Relaxed point defects in Cu2HgSnSe3S (Cm)

Each is one defect in a periodic cell, named by the atoms that it adds and removes. Nearby atoms may have rearranged, and its site needn't be the most stable one. Unless it was free, the lattice is the bulk crystal's, which may come from another functional.

One interstitial F atom (Cu12FHg6S6Se18Sn6, charge +1), loosely relaxed in r2SCAN:
49
Lattice="-4.0608 -8.1994 5.6756 4.0608 -8.1994 -5.6756 8.2161 -4.0997 5.6737" pbc="T T T"
S 4.067 -8.796 -4.096
Se 2.07 -6.255 -1.295
Se 6.118 -10.418 -1.221
Se 1.99 -10.313 -1.211
Cu 4.183 -14.261 0.001
Cu 4.063 -10.437 0.04
Cu 8.192 -10.136 0.009
Cu 4.068 -6.073 0.078
Se 8.316 -12.319 1.112
Se 4.169 -8.259 1.132
Se 0.093 -4.187 1.124
F 0.036 -15.209 1.173
S 4.016 -12.366 1.198
Se 0.031 -12.132 1.185
S -0.082 -8.169 1.23
S 8.106 -8.206 1.165
S 4.024 -4.119 1.198
Sn 6.227 -16.378 2.703
Sn 2.086 -12.33 2.736
Hg 6.127 -12.286 2.686
Hg 2.022 -8.267 2.735
Hg 10.149 -8.26 2.735
Sn 6.191 -8.209 2.726
Sn 2.12 -4.154 2.76
Sn 10.17 -12.434 2.884
Hg 2.421 -16.457 2.991
Se 6.161 -18.366 4.333
Se 6.128 -14.392 4.346
Se 6.175 -10.199 4.348
Se 6.175 -6.208 4.335
Se 2.01 -14.301 4.399
Se 2.025 -10.356 4.381
Se -2.055 -10.221 4.358
Se -1.919 -6.211 4.36
Se 2.134 -6.145 4.374
Cu 8.287 -17.933 5.265
Cu 8.214 -10.431 5.61
Cu 4.112 -10.143 5.597
Cu 4.083 -14.477 5.651
Cu 8.137 -14.134 5.678
Cu -0.033 -10.408 5.661
Cu 4.174 -6.273 5.675
Cu 8.192 -6.166 5.704
Se 4.215 -12.297 6.752
Se 0.144 -8.236 6.76
S 4.07 -8.225 6.805
Hg 2.103 -12.293 8.366
Sn 6.18 -12.311 8.419
Hg 6.108 -8.235 8.359

One interstitial F atom (Cu24FHg12S12Se36Sn12, charge -1), relaxed in r2SCAN:
97
Lattice="-12.3085 0 -5.6731 -0.063 8.1994 -11.3499 -0.063 -8.1994 -11.3499" pbc="T T T"
Hg -10.391 0.016 -25.607
Se -10.353 -2.106 -23.984
Se -10.36 2.128 -23.983
Cu -8.311 -1.934 -22.688
Cu -8.317 1.933 -22.686
Se -12.292 0.007 -21.566
Se -4.121 -0.005 -21.569
S -8.347 0 -21.499
S -0.181 0 -21.5
Sn -10.275 0.024 -19.953
Sn -2.105 0.042 -19.954
Hg -10.371 4.107 -19.956
Hg -10.323 -4.095 -19.935
Hg -6.247 0.014 -19.931
Se -10.334 -6.215 -18.313
Se -6.246 -2.106 -18.311
Se -10.312 -1.978 -18.326
Se -2.141 -1.92 -18.28
Se -10.333 2.007 -18.312
Se -2.148 2.039 -18.334
Se -6.236 2.128 -18.313
Se -10.331 6.213 -18.309
Cu -8.291 -6.034 -17.014
Cu -8.289 -2.162 -17.008
Cu -0.094 -2.163 -17.01
Cu -12.356 -1.989 -17.034
Cu -4.205 -1.931 -17.011
Cu -4.188 1.938 -17.017
Cu -8.289 2.168 -17.015
Cu -0.111 2.172 -17.016
Cu -8.292 6.026 -17.014
Se -12.296 -4.128 -15.875
Se -4.101 -4.086 -15.877
S -12.362 -0.07 -15.859
Se -8.188 0.007 -15.885
Se -12.256 4.135 -15.856
Se -4.092 4.136 -15.929
S -0.144 4.137 -15.867
S -8.349 -4.1 -15.83
S -0.129 -4.081 -15.801
S -4.25 0.005 -15.828
S -8.309 4.099 -15.815
Sn -10.272 -4.086 -14.28
Hg -6.25 -4.095 -14.279
Sn -2.072 -4.092 -14.276
Hg -10.349 0.016 -14.27
Sn -6.172 0.022 -14.278
Hg -2.136 0.013 -14.282
Sn -10.243 4.114 -14.284
Hg -6.201 4.076 -14.263
Sn -2.072 4.117 -14.33
Se -6.223 -1.988 -12.659
Se -2.098 2.14 -12.721
Se -6.207 -6.212 -12.644
Se -2.115 -6.084 -12.642
Se -10.292 -2.104 -12.641
Se -2.113 -2.11 -12.644
Se -6.147 1.988 -12.618
Se -10.272 2.126 -12.636
Se -2.11 6.074 -12.648
Se -6.201 6.207 -12.638
Cu -4.181 -2.233 -11.37
Cu -8.222 1.934 -11.36
Cu -0.076 -6.27 -11.34
Cu -4.163 -6.042 -11.342
Cu -8.257 -1.929 -11.334
Cu -0.068 1.935 -11.326
Cu -12.289 2.172 -11.287
Cu -4.099 2.171 -11.253
Cu -4.162 6.03 -11.342
Cu -0.07 6.264 -11.333
Se -8.153 -4.096 -10.216
Se -4.157 -0.111 -10.238
Se -12.231 -0.002 -10.194
Se -8.149 4.095 -10.222
S -4.202 -4.131 -10.139
S -8.302 0.008 -10.148
S -4.205 4.144 -10.107
F -2.115 2.006 -9.849
Sn -2.056 0.247 -8.742
Sn -6.132 -4.087 -8.606
Sn -10.217 -0.004 -8.598
Hg -6.2 0.008 -8.573
Sn -6.134 4.115 -8.607
Hg -2.115 -3.936 -8.528
Hg -2.072 4.103 -8.432
Se -6.179 -2.116 -6.952
Se -2.074 -1.816 -7.012
Se -6.177 2.13 -6.958
Se -2.062 1.98 -6.805
Cu -0.072 -2.128 -5.723
Cu -4.092 -1.884 -5.711
Cu -4.152 1.932 -5.636
Se -8.131 -0.006 -4.544
S -4.195 0.002 -4.456
Sn -6.12 -0.009 -2.921
Hg -2.076 -0.008 -2.914
